Relaxed structures from a DFT study of Na on In's site in InAl7N8 (Cm)

They can include metastable forms and reference structures, such as a clean host or a free molecule. Learned potentials proposed many of the starting structures, and made any amorphous part.

A periodic cell (Al28In3N32Na, charge -2), relaxed in r2SCAN:
64
Lattice="-5.0701 6.3149 5.4776 5.0701 6.3149 -5.4776 -5.1002 6.3149 -5.4806" pbc="T T T"
Al -0.043 11.034 -8.233
N -0.733 9.462 -7.424
Al -2.622 9.47 -7.305
Al -2.508 12.63 -7.306
N -0.593 12.63 -7.285
Al -2.623 15.789 -7.306
N -2.889 6.315 -5.478
N 1.891 6.314 -5.452
N -3.168 9.479 -5.453
In 0.004 9.461 -5.48
N 2.107 9.474 -5.476
In -5.081 12.629 -5.491
N -2.97 12.63 -5.468
N -3.168 15.781 -5.454
Al -0.078 6.314 -5.441
Al -5.133 9.436 -5.427
Al -0.038 12.63 -5.44
Al -5.133 15.823 -5.426
N -0.671 7.795 -4.451
Al -2.575 7.863 -4.543
Al 2.588 7.879 -4.535
N -5.751 10.954 -4.476
Al -2.539 11.045 -4.522
N -0.661 11.15 -4.478
Al -2.539 14.215 -4.522
N -5.751 14.305 -4.476
N -5.767 8.05 -4.435
N -5.767 17.21 -4.436
Al -5.114 7.912 -2.755
N -3.185 4.718 -2.706
Al -0.014 4.747 -2.722
N 1.899 4.758 -2.706
N -3.186 7.912 -2.707
Al -0.015 7.882 -2.722
N 1.898 7.872 -2.707
Al -5.106 11.035 -2.729
N -3.193 11.025 -2.72
Al -0.034 11.1 -2.702
Al -5.106 14.225 -2.729
N -3.193 14.234 -2.72
N -0.718 6.314 -1.961
N -0.75 12.63 -2.028
N -5.804 9.483 -1.946
Al -2.5 3.158 -1.828
N -0.581 3.162 -1.818
Al -2.612 6.315 -1.833
Al -2.499 9.471 -1.829
N -0.58 9.467 -1.817
Al -7.613 12.63 -1.797
N -5.667 12.63 -1.839
Al -2.569 12.629 -1.817
N -3.152 6.315 0.026
In -5.066 9.484 -0.003
N -2.962 9.471 0.001
Na -10.149 12.63 -0.017
Al -7.645 11.082 0.934
Al -2.482 11.065 0.944
Al -2.53 4.73 0.957
N -5.731 7.795 1
Al -2.529 7.9 0.957
N -5.742 11.149 1.028
N -3.173 4.749 2.756
Al -5.103 7.845 2.776
N -3.172 7.881 2.756

A periodic cell (Al28In3N32Na, atomic moments summing to 1.4 μB), relaxed in r2SCAN:
64
Lattice="-5.0701 6.3149 5.4776 5.0701 6.3149 -5.4776 -5.1002 6.3149 -5.4806" pbc="T T T"
Al -0.002 11.046 -8.167
N -0.735 9.474 -7.448
Al -2.624 9.469 -7.313
Al -2.511 12.63 -7.299
N -0.588 12.63 -7.282
Al -2.625 15.791 -7.313
N -2.908 6.315 -5.455
Al -0.079 6.315 -5.454
N 1.896 6.315 -5.464
Na 5.049 6.316 -5.479
Al -5.086 9.479 -5.481
N -3.154 9.479 -5.455
In 0 9.47 -5.49
N 2.112 9.467 -5.476
In -5.079 12.629 -5.484
N -2.971 12.63 -5.467
Al -5.086 15.78 -5.481
N -3.154 15.781 -5.455
Al -0.027 12.63 -5.424
N -0.662 7.796 -4.463
Al -2.554 7.886 -4.528
Al 2.502 7.877 -4.534
N -5.755 10.927 -4.48
Al -2.536 11.053 -4.515
N -0.658 11.15 -4.473
Al -2.536 14.206 -4.515
N -5.755 14.332 -4.48
N -5.79 8.101 -4.404
N -5.789 17.16 -4.405
N -3.173 4.716 -2.705
Al -0.014 4.751 -2.725
N 1.902 4.759 -2.711
Al -5.072 7.899 -2.689
N -3.173 7.914 -2.705
Al -0.014 7.879 -2.724
N 1.902 7.871 -2.711
Al -5.107 11.034 -2.732
N -3.201 11.026 -2.718
Al -0.025 11.094 -2.708
Al -5.107 14.226 -2.732
N -3.201 14.234 -2.717
N -0.707 6.315 -1.958
N -5.806 9.471 -1.97
N -0.768 12.63 -2.03
Al -2.494 3.148 -1.83
N -0.574 3.155 -1.824
Al -2.594 6.315 -1.826
Al -2.494 9.481 -1.83
N -0.574 9.474 -1.824
Al -7.62 12.63 -1.812
N -5.679 12.63 -1.841
Al -2.598 12.63 -1.837
N -3.144 6.315 0.027
In -5.071 9.475 -0.013
N -2.958 9.477 0.001
Al -7.625 11.059 0.95
Al -2.568 11.067 0.944
Al -2.539 4.73 0.956
N -5.728 7.794 1.005
Al -2.539 7.9 0.955
N -5.733 11.149 1.015
N -3.176 4.751 2.758
Al -5.095 7.85 2.769
N -3.176 7.879 2.758

A periodic cell (Al28In3N32Na, charge +2), relaxed in r2SCAN:
64
Lattice="-5.0701 6.3149 5.4776 5.0701 6.3149 -5.4776 -5.1002 6.3149 -5.4806" pbc="T T T"
N -1.077 11.976 -9.51
N -1.084 13.279 -9.499
Al 0.007 11.147 -8.031
N -0.709 9.521 -7.512
Al -2.587 9.463 -7.365
Al -2.589 15.796 -7.364
Al -2.511 12.629 -7.217
N -0.578 12.628 -7.055
N 2.171 9.411 -5.463
N -3.137 9.468 -5.484
In 0.015 9.489 -5.516
N -3.137 15.79 -5.484
N -3.011 12.629 -5.42
Al 2.292 7.773 -4.566
N -0.64 7.82 -4.489
Al -2.516 7.871 -4.544
N -5.738 10.878 -4.496
Al -2.505 11.063 -4.496
N -0.64 11.129 -4.453
Al -2.506 14.197 -4.498
N -5.737 14.39 -4.496
Al -0.021 4.777 -2.766
Al -0.022 7.853 -2.763
Al -5.071 11.017 -2.753
Al -5.07 14.244 -2.753
N -3.192 4.73 -2.728
N 1.9 4.775 -2.694
N -3.193 7.899 -2.728
N 1.899 7.854 -2.692
N -3.183 11.012 -2.732
Al -0.02 11.099 -2.705
N -3.182 14.248 -2.732
Al -5.064 7.797 -2.55
N -0.713 6.314 -1.963
N -5.781 9.424 -2.036
N -0.772 12.63 -2.021
N -0.572 3.177 -1.855
N -0.574 9.452 -1.856
Al -7.579 12.628 -1.861
N -5.676 12.63 -1.942
Al -2.606 12.629 -1.853
Al -2.497 3.14 -1.842
Al -2.591 6.314 -1.817
Al -2.499 9.489 -1.842
Al 0.147 3.436 -0.192
Al 0.143 9.21 -0.19
Na -9.934 12.708 -0.198
Al -5.285 12.629 -0.054
N -3.355 12.63 -0.078
In -0.014 6.319 0.014
In -5.056 9.459 -0.041
N -2.901 9.533 0.013
N -7.838 12.63 -0.019
N -3.092 6.316 0.051
Al -5.045 6.314 0.169
Al -7.593 11.074 0.931
Al -2.774 11.171 0.908
Al -2.525 4.702 0.96
N -5.711 7.817 1.02
Al -2.525 7.929 0.96
N -5.714 11.125 0.988
N -3.165 4.742 2.747
N -3.166 7.887 2.748
Al -5.091 7.847 2.765

A periodic cell (Al28In3N32Na, charge +4), relaxed in r2SCAN:
64
Lattice="-5.0701 6.3149 5.4776 5.0701 6.3149 -5.4776 -5.1002 6.3149 -5.4806" pbc="T T T"
Al 0.018 11.155 -8.215
N -0.734 9.579 -7.514
Al -2.585 9.545 -7.3
Al -2.523 12.63 -7.285
Al -2.587 15.713 -7.298
N -0.617 12.63 -7.247
In -0.006 9.433 -5.571
Al -5.04 9.376 -5.515
N 2.135 9.413 -5.455
N -3.137 9.473 -5.466
In -5.078 12.63 -5.474
N -2.975 12.629 -5.458
N -3.137 15.789 -5.463
Al -5.04 15.884 -5.515
Al -0.112 6.315 -5.362
N -3.438 6.316 -5.31
N -5.602 7.624 -4.637
N -5.601 17.637 -4.637
N -4.789 6.315 -4.539
N -0.747 7.794 -4.486
Al 2.528 7.818 -4.541
Al -2.617 7.923 -4.477
N -5.735 10.836 -4.549
Al -2.555 11.063 -4.519
N -0.654 11.157 -4.453
Al -2.556 14.196 -4.52
N -5.735 14.424 -4.55
Al 0.196 10.665 -2.961
Al -5.178 10.904 -2.812
Al -5.178 14.355 -2.813
N -3.173 4.702 -2.677
Al -0.034 4.805 -2.737
N 1.893 4.772 -2.75
Al -5.053 7.791 -2.738
Al -0.035 7.827 -2.739
N -3.175 7.928 -2.678
N 1.892 7.858 -2.749
N -3.24 11.027 -2.725
N -3.24 14.234 -2.725
N -5.807 9.366 -2.035
N -0.718 6.316 -1.942
Al -3.483 12.631 -1.852
Al -2.512 3.14 -1.824
N -0.577 3.151 -1.836
Al -2.592 6.316 -1.82
Al -2.514 9.491 -1.825
N -0.579 9.479 -1.836
Al -7.686 12.63 -1.823
N -5.616 12.63 -1.827
Na -0.875 12.632 -1.045
In -5.076 9.512 -0.096
Al -5.077 6.316 0.042
N -3.129 6.315 0.036
N -2.934 9.533 0.022
N -3.231 12.631 -0.006
Al -2.486 4.718 0.885
Al -2.487 7.912 0.884
Al -2.541 11.128 0.935
N -5.724 7.79 1.025
Al -7.685 11.023 1.002
N -5.816 11.151 0.993
Al -4.873 8.279 2.516
N -3.109 4.733 2.76
N -3.108 7.896 2.759

A periodic cell (Al28In3N32Na, charge -1, atomic moments summing to 0.7 μB), relaxed in r2SCAN:
64
Lattice="-5.0701 6.3149 5.4776 5.0701 6.3149 -5.4776 -5.1002 6.3149 -5.4806" pbc="T T T"
Al -0.02 11.045 -8.194
N -0.734 9.473 -7.437
Al -2.623 9.47 -7.308
Al -2.513 12.635 -7.299
N -0.593 12.634 -7.283
Al -2.623 15.798 -7.307
Na -5.095 6.319 -5.478
N -2.911 6.319 -5.472
N 1.894 6.319 -5.458
Al -5.104 9.454 -5.461
N -3.159 9.48 -5.452
In 0.004 9.47 -5.481
N 2.113 9.476 -5.476
In -5.082 12.635 -5.486
N -2.974 12.634 -5.465
Al -5.105 15.814 -5.461
N -3.16 15.789 -5.452
Al -0.08 6.318 -5.448
Al -0.03 12.635 -5.433
N -0.661 7.8 -4.456
Al -2.558 7.866 -4.544
Al 2.539 7.881 -4.533
N -5.751 10.936 -4.476
Al -2.536 11.053 -4.518
N -0.658 11.156 -4.479
Al -2.537 14.216 -4.518
N -5.752 14.332 -4.475
N -5.781 8.07 -4.416
N -5.781 17.198 -4.416
N -3.178 4.722 -2.709
Al -0.011 4.753 -2.724
N 1.904 4.762 -2.706
Al -5.09 7.908 -2.716
N -3.178 7.917 -2.71
Al -0.011 7.885 -2.723
N 1.904 7.878 -2.707
Al -5.103 11.041 -2.727
N -3.194 11.03 -2.718
Al -0.026 11.105 -2.707
Al -5.103 14.228 -2.727
N -3.194 14.239 -2.718
N -0.71 6.319 -1.958
N -5.803 9.481 -1.959
N -0.746 12.634 -2.013
Al -2.494 3.159 -1.831
N -0.575 3.162 -1.822
Al -2.6 6.32 -1.833
Al -2.493 9.48 -1.832
N -0.574 9.477 -1.822
Al -7.619 12.634 -1.794
N -5.671 12.634 -1.841
Al -2.574 12.635 -1.826
N -3.143 6.319 0.024
In -5.066 9.483 -0.004
N -2.957 9.478 0
Al -7.629 11.087 0.934
Al -2.531 11.071 0.945
Al -2.535 4.735 0.957
N -5.729 7.798 0.999
Al -2.536 7.904 0.957
N -5.732 11.152 1.022
N -3.17 4.754 2.756
Al -5.096 7.849 2.771
N -3.17 7.885 2.756

A periodic cell (Al28In3N32Na, charge +1, atomic moments summing to 0.6 μB), relaxed in r2SCAN:
64
Lattice="-5.0701 6.3149 5.4776 5.0701 6.3149 -5.4776 -5.1002 6.3149 -5.4806" pbc="T T T"
N -0.985 11.925 -9.577
N -0.991 13.33 -9.571
Al -0.017 11.166 -8.082
N -0.719 9.527 -7.513
Al -2.603 9.476 -7.356
Al -2.603 15.786 -7.356
Al -2.504 12.631 -7.249
N -0.58 12.63 -7.06
N -3.153 9.464 -5.473
In 0.029 9.476 -5.526
N -3.153 15.799 -5.473
N 2.178 9.402 -5.447
N -3.001 12.631 -5.429
N -0.652 7.829 -4.479
Al 2.377 7.751 -4.532
Al -2.526 7.871 -4.534
N -5.738 10.881 -4.496
Al -2.512 11.061 -4.502
N -0.643 11.121 -4.465
Al -2.513 14.202 -4.503
N -5.739 14.384 -4.496
Al -0.025 4.77 -2.754
Al -0.025 7.862 -2.752
Al -5.077 11.013 -2.751
Al -5.077 14.249 -2.75
N -3.196 4.728 -2.716
N 1.87 4.771 -2.68
N -3.196 7.904 -2.716
N 1.869 7.862 -2.679
N -3.188 11.012 -2.73
Al -0.029 11.099 -2.715
N -3.189 14.25 -2.73
Al -5.088 7.779 -2.604
N -0.783 12.632 -2.051
N -0.727 6.316 -1.962
N -5.789 9.42 -2.037
Al -7.573 12.631 -1.859
N -5.672 12.631 -1.938
Al -2.505 3.143 -1.831
N -0.587 3.165 -1.848
Al -2.604 6.316 -1.812
Al -2.505 9.489 -1.832
N -0.587 9.468 -1.848
Al -2.611 12.631 -1.838
Al 0.113 3.378 -0.165
Al 0.111 9.261 -0.163
Na -9.912 12.65 -0.241
N -3.35 12.63 -0.057
In -0.003 6.318 0.001
In -5.042 9.471 -0.048
N -2.893 9.545 0.029
N -7.815 12.631 -0.02
Al -5.283 12.631 -0.033
N -3.1 6.316 0.06
Al -5.058 6.316 0.157
Al -7.598 11.077 0.943
Al -2.691 11.194 0.945
Al -2.526 4.701 0.963
N -5.714 7.826 1.012
Al -2.527 7.932 0.964
N -5.724 11.118 0.998
N -3.17 4.744 2.753
Al -5.1 7.849 2.76
N -3.17 7.889 2.753

A periodic cell (Al28In3N32Na, charge +1, atomic moments summing to 2.1 μB), relaxed in r2SCAN:
64
Lattice="-5.0701 6.3149 5.4776 5.0701 6.3149 -5.4776 -5.1002 6.3149 -5.4806" pbc="T T T"
Al -0.012 11.05 -8.174
N -0.732 9.478 -7.441
Al -2.616 9.481 -7.31
Al -2.524 12.63 -7.302
N -0.599 12.63 -7.287
Al -2.616 15.779 -7.31
N -2.905 6.315 -5.465
N 1.928 6.315 -5.456
Al -5.091 9.488 -5.475
N -3.161 9.477 -5.457
In -0.009 9.472 -5.484
N 2.103 9.47 -5.465
In -5.09 12.63 -5.486
N -2.982 12.63 -5.469
Al -5.091 15.771 -5.474
N -3.161 15.783 -5.457
Al -0.037 6.315 -5.443
Al -0.029 12.63 -5.437
N -0.679 7.783 -4.472
Al -2.563 7.917 -4.507
Al 2.52 7.885 -4.526
N -5.754 10.93 -4.466
Al -2.552 11.056 -4.524
N -0.671 11.168 -4.455
Al -2.553 14.204 -4.524
N -5.755 14.329 -4.466
N -5.764 8.069 -4.434
N -5.763 17.191 -4.434
N -3.182 4.718 -2.703
Al -0.021 4.763 -2.725
N 1.897 4.756 -2.717
Al -5.082 7.895 -2.697
N -3.182 7.911 -2.703
Al -0.021 7.867 -2.725
N 1.897 7.874 -2.717
Al -5.103 11.027 -2.722
N -3.189 11.029 -2.715
Al 0.01 11.021 -2.729
Al -5.103 14.232 -2.722
N -3.189 14.23 -2.715
N -0.752 12.63 -2.078
N -0.718 6.315 -1.955
N -5.802 9.466 -1.964
Al -7.589 12.629 -1.852
Al -2.504 3.158 -1.82
N -0.58 3.165 -1.818
Al -2.601 6.315 -1.818
Al -2.504 9.472 -1.82
N -0.58 9.465 -1.818
N -5.668 12.63 -1.816
Al -2.653 12.63 -1.828
N -3.151 6.315 0.034
In -5.08 9.472 -0.006
N -2.967 9.475 0.012
Na -0.012 12.63 -0.04
Al -2.535 4.733 0.954
N -5.741 7.777 1.023
Al -2.535 7.896 0.954
Al -7.633 11.027 0.97
Al -2.55 11.059 0.952
N -5.749 11.162 1.006
Al -5.061 7.923 2.748
N -3.165 4.749 2.768
N -3.165 7.881 2.768

A periodic cell (Al28In3N32Na, charge +3, atomic moments summing to 0.4 μB), relaxed in r2SCAN:
64
Lattice="-5.0701 6.3149 5.4776 5.0701 6.3149 -5.4776 -5.1002 6.3149 -5.4806" pbc="T T T"
Al 0.026 11.145 -8.204
N -0.73 9.574 -7.505
Al -2.594 9.531 -7.318
Al -2.521 12.63 -7.292
N -0.613 12.63 -7.257
Al -2.594 15.729 -7.318
Al -5.046 9.369 -5.527
In 0.001 9.447 -5.544
N 2.145 9.403 -5.467
N -3.142 9.467 -5.474
In -5.087 12.63 -5.484
N -2.983 12.63 -5.469
N -3.142 15.793 -5.474
Al -5.046 15.891 -5.527
Al -0.112 6.315 -5.373
N -3.419 6.315 -5.293
N -5.597 7.633 -4.604
N -5.737 10.833 -4.559
N -5.737 14.427 -4.559
N -5.597 17.627 -4.604
N -4.773 6.315 -4.518
N -0.744 7.791 -4.492
Al 2.528 7.824 -4.534
Al -2.611 7.927 -4.477
Al -2.547 11.062 -4.537
N -0.653 11.152 -4.49
Al -2.546 14.198 -4.536
Al 0.13 10.917 -2.872
N 1.898 4.774 -2.75
Al -5.186 10.909 -2.815
Al -5.186 14.352 -2.815
N -3.161 4.697 -2.673
Al -0.029 4.765 -2.745
Al -5.044 7.801 -2.726
N -3.161 7.934 -2.673
Al -0.029 7.865 -2.745
N 1.898 7.856 -2.75
N -3.247 11.023 -2.744
N -3.247 14.237 -2.744
N -0.699 6.315 -1.964
N -5.801 9.372 -2.027
N -0.564 3.11 -1.855
N -0.564 9.521 -1.855
Al -3.466 12.63 -1.87
Al -2.496 3.124 -1.832
Al -2.575 6.315 -1.824
Al -2.496 9.506 -1.832
Al -7.726 12.63 -1.841
N -5.612 12.63 -1.832
Na -0.948 12.63 -0.913
In -5.069 9.499 -0.067
Al -5.081 6.315 0.027
N -3.123 6.315 0.028
N -2.925 9.542 0.011
N -3.227 12.631 -0.01
Al -2.497 4.708 0.889
Al -2.497 7.923 0.889
Al -2.542 11.122 0.943
N -5.723 7.793 0.988
Al -7.682 11.018 1
N -5.814 11.154 0.986
Al -4.94 8.028 2.605
N -3.088 4.723 2.738
N -3.087 7.908 2.738

A periodic cell (Al56In7N64Na, charge -2), relaxed in r2SCAN:
128
Lattice="-10.1702 -6.3149 -0.003 10.1702 -6.3149 0.003 0.0301 -6.3149 10.9582" pbc="T T T"
N -2.974 -9.473 0.001
N 1.929 -9.465 0.027
N -7.954 -6.315 0
Al -5.177 -6.315 0.037
N -3.185 -6.315 0.03
N 2.115 -6.315 0.007
Al 5.076 -6.315 0.041
N 7.002 -6.315 0.027
In -5.079 -3.152 -0.002
N -2.974 -3.158 0.002
N 1.929 -3.165 0.027
In 5.092 -3.163 0.001
Al -0.039 -9.512 0.054
Al -0.039 -3.119 0.054
Al -2.478 -11.063 0.943
Al 2.521 -11.083 0.94
Al -7.649 -7.862 0.937
Al -2.54 -7.897 0.949
Al 7.692 -7.882 0.946
Al -2.54 -4.734 0.949
N -0.667 -10.899 1.042
N -0.661 -7.996 1.009
Al 2.542 -7.898 0.953
N -5.741 -7.802 1.029
N 4.419 -7.777 1.015
N 4.418 -4.852 1.015
N -5.741 -4.828 1.03
Al 2.542 -4.732 0.953
N -0.661 -4.635 1.009
N -0.668 -1.732 1.043
Al -0.016 -11.042 2.719
Al -0.016 -1.588 2.719
N -3.179 -11.072 2.766
Al 5.079 -11.064 2.76
N 1.913 -11.032 2.775
N -8.257 -7.913 2.772
Al -5.091 -7.881 2.757
N -3.174 -7.877 2.768
Al -0.016 -7.918 2.751
N 1.905 -7.911 2.766
Al 5.085 -7.873 2.75
N 6.991 -7.873 2.769
N -3.174 -4.753 2.768
Al 5.084 -4.756 2.751
Al -0.016 -4.712 2.751
N 1.905 -4.718 2.766
N -0.699 -9.473 3.538
N -5.786 -6.315 3.527
N 4.375 -6.315 3.523
N -0.7 -3.158 3.538
Al -2.483 -12.63 3.648
Al 2.487 -12.63 3.646
Al -7.576 -9.466 3.647
Al -2.584 -9.479 3.647
Al 2.595 -9.478 3.649
Al 7.586 -9.466 3.65
N -0.568 -12.63 3.682
N -5.652 -9.478 3.669
N 4.518 -9.466 3.672
Al -2.483 -6.315 3.652
N -0.565 -6.315 3.667
Al 2.486 -6.315 3.653
In -5.061 -12.63 5.473
N -2.95 -12.63 5.488
Al -0.005 -12.63 5.515
N 1.952 -12.629 5.509
In -10.138 -9.467 5.478
N -8.026 -9.47 5.484
Al -5.088 -9.471 5.516
N -3.138 -9.472 5.505
In 0.033 -9.479 5.48
N 2.145 -9.474 5.486
Al 5.082 -9.474 5.519
N 7.033 -9.473 5.508
In -5.052 -6.315 5.477
N -2.943 -6.315 5.487
Al -0.011 -6.315 5.524
N 1.946 -6.315 5.507
Al -2.519 -14.208 6.437
Al 2.565 -14.209 6.439
Al -2.519 -11.051 6.437
Al 7.662 -11.054 6.449
Al -7.608 -11.048 6.441
Al 2.566 -11.05 6.439
Al -2.508 -7.89 6.446
Al 2.562 -7.896 6.444
N -0.642 -14.092 6.498
N -0.642 -11.167 6.498
N -5.726 -10.937 6.489
N 4.444 -10.941 6.498
N -5.727 -8.003 6.495
N 4.444 -8.008 6.492
N -0.632 -7.794 6.486
N -0.633 -4.837 6.487
N -3.164 -14.224 8.239
Al 0.002 -14.193 8.243
N 1.922 -14.191 8.244
Al 5.097 -14.227 8.243
N -8.248 -11.066 8.233
Al 0.002 -11.066 8.243
N 1.922 -11.068 8.243
Al -5.081 -11.033 8.236
N -3.164 -11.035 8.239
Al 5.098 -11.032 8.243
N 7.001 -11.028 8.245
N -3.17 -7.917 8.242
N 1.922 -7.879 8.236
Al 5.089 -7.912 8.239
Al -0.008 -7.843 8.264
Al -0.008 -4.788 8.264
N -0.719 -6.315 8.941
N -0.705 -12.63 9
N -5.786 -9.471 9
N 4.385 -9.474 9.003
Al -2.476 -15.79 9.136
N -0.56 -15.78 9.139
Al 2.492 -15.796 9.139
N -5.635 -12.63 9.117
Al -2.597 -12.63 9.143
Al 2.602 -12.629 9.136
N 4.519 -12.629 9.144
Al 7.64 -12.63 9.145
Al -2.476 -9.469 9.136
N -0.56 -9.48 9.139
Al 2.492 -9.463 9.139
Al -7.588 -12.63 9.164
Na -10.115 -12.632 10.943
In 0.032 -12.631 10.952

A periodic cell (Al56In7N64Na, charge +4), relaxed in r2SCAN:
128
Lattice="-10.1702 -6.3149 -0.003 10.1702 -6.3149 0.003 0.0301 -6.3149 10.9582" pbc="T T T"
In -5.046 -9.454 0.033
N -2.905 -9.527 0.019
N 1.932 -9.494 0.031
N -3.149 -6.315 0.033
In 0.033 -6.315 0.023
In -5.045 -3.175 0.033
N -2.904 -3.104 0.018
N 1.932 -3.136 0.03
Al -5.099 -6.315 0.052
Al 4.958 -6.315 0.139
N -8.525 -6.315 0.166
N -0.527 -11.305 0.845
N -0.527 -1.325 0.847
Al -2.551 -11.126 0.943
Al 7.62 -7.819 0.946
N 0.308 -12.63 0.952
Al 2.501 -11.035 1.01
N -0.626 -8.082 0.97
Al -7.67 -7.91 1.008
Al -2.512 -7.913 0.95
Al 2.542 -7.906 0.973
N -5.802 -7.759 1
N 4.414 -7.817 1.034
N -5.801 -4.87 1
N 4.414 -4.812 1.034
Al -2.513 -4.718 0.95
Al 2.541 -4.723 0.973
N -0.626 -4.548 0.97
Al 0.024 -14.133 2.732
N -3.163 -11.092 2.734
Al 0.024 -11.128 2.732
N -3.185 -7.883 2.735
Al 0.002 -7.927 2.724
N 7.008 -7.854 2.737
N -3.185 -4.748 2.735
Al 0.002 -4.704 2.724
N 1.91 -11.023 2.798
N -8.261 -7.923 2.796
Al -5.107 -7.868 2.751
N 1.906 -7.914 2.765
Al 5.08 -7.879 2.771
Al -5.107 -4.762 2.75
Al 5.079 -4.751 2.771
N 1.906 -4.717 2.765
N -0.723 -9.525 3.408
N -0.724 -3.106 3.408
N -5.798 -6.315 3.523
N 4.383 -6.315 3.524
Al -2.614 -9.483 3.615
Al 7.556 -9.463 3.618
Al -2.51 -6.316 3.628
N -0.582 -6.315 3.628
Al 2.493 -6.316 3.639
Al -2.495 -12.63 3.673
N -0.59 -12.63 3.699
Al 2.496 -12.631 3.672
Al -7.571 -9.485 3.662
N -5.652 -9.473 3.66
Al 2.599 -9.461 3.664
N 4.519 -9.472 3.663
In -0.019 -9.52 5.355
In -0.019 -3.111 5.355
In -5.051 -12.63 5.471
N -2.945 -12.63 5.5
Al -0.02 -12.63 5.529
N 1.927 -12.631 5.516
N -8.079 -9.49 5.492
Al -5.082 -9.486 5.492
N -3.127 -9.476 5.489
N 2.091 -9.456 5.494
Al 5.088 -9.459 5.495
N 7.044 -9.47 5.492
In -5.073 -6.315 5.466
N -2.955 -6.316 5.473
Al 0.004 -6.315 5.472
N 1.941 -6.316 5.5
Al -2.534 -14.207 6.446
Al 2.542 -14.216 6.414
Al -7.575 -11.063 6.388
Al -2.534 -11.053 6.445
Al 7.625 -11.056 6.412
Al 2.542 -11.045 6.414
Al -2.546 -7.89 6.41
Al 2.595 -7.883 6.39
N -0.64 -14.115 6.512
N -0.64 -11.146 6.512
N -5.722 -10.94 6.502
N 4.417 -10.924 6.454
N -5.754 -8.022 6.451
N 4.448 -8.005 6.504
N -0.654 -7.776 6.476
N -0.653 -4.854 6.477
Al 0.182 -16.95 7.964
Al 0.182 -8.31 7.963
Al 0.024 -14.134 8.242
N -8.25 -11.058 8.244
Al 0.024 -11.127 8.242
N 6.972 -11.02 8.225
Al 5.03 -10.915 8.166
Al -5.14 -8.03 8.162
N -3.198 -7.925 8.222
N 1.92 -7.888 8.246
Al -5.108 -14.193 8.253
N -3.185 -14.217 8.264
N 1.95 -14.197 8.257
Al -5.108 -11.068 8.253
N 1.95 -11.064 8.256
N -3.185 -11.043 8.263
N -0.689 -12.63 9.034
N -5.773 -9.506 9.038
N 4.397 -9.439 9.041
Al -2.504 -15.783 9.129
N -0.568 -15.782 9.132
Al -2.577 -12.63 9.147
Al 2.639 -12.63 9.129
N 4.678 -12.63 9.125
Al 6.709 -12.63 9.115
Al -2.504 -9.477 9.128
N -0.568 -9.478 9.131
Al 2.544 -15.772 9.175
Al -7.698 -12.63 9.154
N -5.771 -12.63 9.205
Al 2.543 -9.489 9.175
Na -0.811 -6.313 9.905
Al 0.06 -15.867 10.952
N 2.198 -12.63 10.956
N 6.976 -12.63 10.957
Al 0.06 -9.393 10.951
